Relaxed crystal structures

Ag2BaSiSe4 (I222), relaxed in HSE06:
{"group": "I222", "cell": {"a": 7.037, "b": 7.2, "c": 8.381}, "sites": [["Ag", "4i", 0, 0, 0.2799], ["Ba", "2b", 0.5, 0, 0], ["Si", "2d", 0, 0.5, 0], ["Se", "8k", 0.1866, 0.3144, 0.8459]]}

Ag2BaGeSe4 (I222), relaxed in HSE06:
{"group": "I222", "cell": {"a": 7.035, "b": 7.434, "c": 8.371}, "sites": [["Ag", "4i", 0, 0, 0.3057], ["Ba", "2b", 0.5, 0, 0], ["Ge", "2d", 0, 0.5, 0], ["Se", "8k", 0.1924, 0.3136, 0.8385]]}

Ag2BaSiS4 (I-42m), relaxed in HSE06:
{"group": "I-42m", "cell": {"a": 6.768, "c": 8.131}, "sites": [["Ag", "4d", 0, 0.5, 0.25], ["Ba", "2a", 0, 0, 0], ["Si", "2b", 0, 0, 0.5], ["S", "8i", 0.317, 0.317, 0.1486]]}

Ag2SrSiS4 (I-42m), relaxed in HSE06:
{"group": "I-42m", "cell": {"a": 6.793, "c": 7.695}, "sites": [["Ag", "4d", 0, 0.5, 0.25], ["Sr", "2a", 0, 0, 0], ["Si", "2b", 0, 0, 0.5], ["S", "8i", 0.3173, 0.3173, 0.156]]}

Ag2BaSiO4 (I-42m), relaxed in HSE06:
{"group": "I-42m", "cell": {"a": 5.838, "c": 6.949}, "sites": [["Ag", "4d", 0, 0.5, 0.25], ["Ba", "2a", 0, 0, 0], ["Si", "2b", 0, 0, 0.5], ["O", "8i", 0.3366, 0.3366, 0.1354]]}

Ag2SrSiSe4 (I-42m), relaxed in HSE06:
{"group": "I-42m", "cell": {"a": 7.134, "c": 7.969}, "sites": [["Ag", "4d", 0, 0.5, 0.25], ["Sr", "2a", 0, 0, 0], ["Si", "2b", 0, 0, 0.5], ["Se", "8i", 0.3138, 0.3138, 0.1609]]}

Ag2CaSiSe4 (I-42m), relaxed in HSE06:
{"group": "I-42m", "cell": {"a": 7.274, "c": 7.398}, "sites": [["Ag", "4d", 0, 0.5, 0.25], ["Ca", "2a", 0, 0, 0], ["Si", "2b", 0, 0, 0.5], ["Se", "8i", 0.3192, 0.3192, 0.1772]]}

Ag2SrSiTe4 (I-42m), relaxed in HSE06:
{"group": "I-42m", "cell": {"a": 7.592, "c": 8.652}, "sites": [["Ag", "4d", 0, 0.5, 0.25], ["Sr", "2a", 0, 0, 0], ["Si", "2b", 0, 0, 0.5], ["Te", "8i", 0.3072, 0.3072, 0.1632]]}

BaAu2SiS4 (I-42m), relaxed in HSE06:
{"group": "I-42m", "cell": {"a": 6.64, "c": 8.318}, "sites": [["Au", "4d", 0, 0.5, 0.25], ["Ba", "2a", 0, 0, 0], ["Si", "2b", 0, 0, 0.5], ["S", "8i", 0.3149, 0.3149, 0.1474]]}

BaAu2SiS4 (I222), relaxed in HSE06:
{"group": "I222", "cell": {"a": 6.293, "b": 7.875, "c": 8.085}, "sites": [["Au", "4i", 0, 0, 0.3199], ["Ba", "2b", 0.5, 0, 0], ["Si", "2d", 0, 0.5, 0], ["S", "8k", 0.189, 0.3402, 0.843]]}

Ag2SrGeO4 (I222), relaxed in HSE06:
{"group": "I222", "cell": {"a": 6.012, "b": 6.066, "c": 6.504}, "sites": [["Ag", "4i", 0, 0, 0.2672], ["Sr", "2b", 0.5, 0, 0], ["Ge", "2d", 0, 0.5, 0], ["O", "8k", 0.167, 0.3358, 0.8378]]}
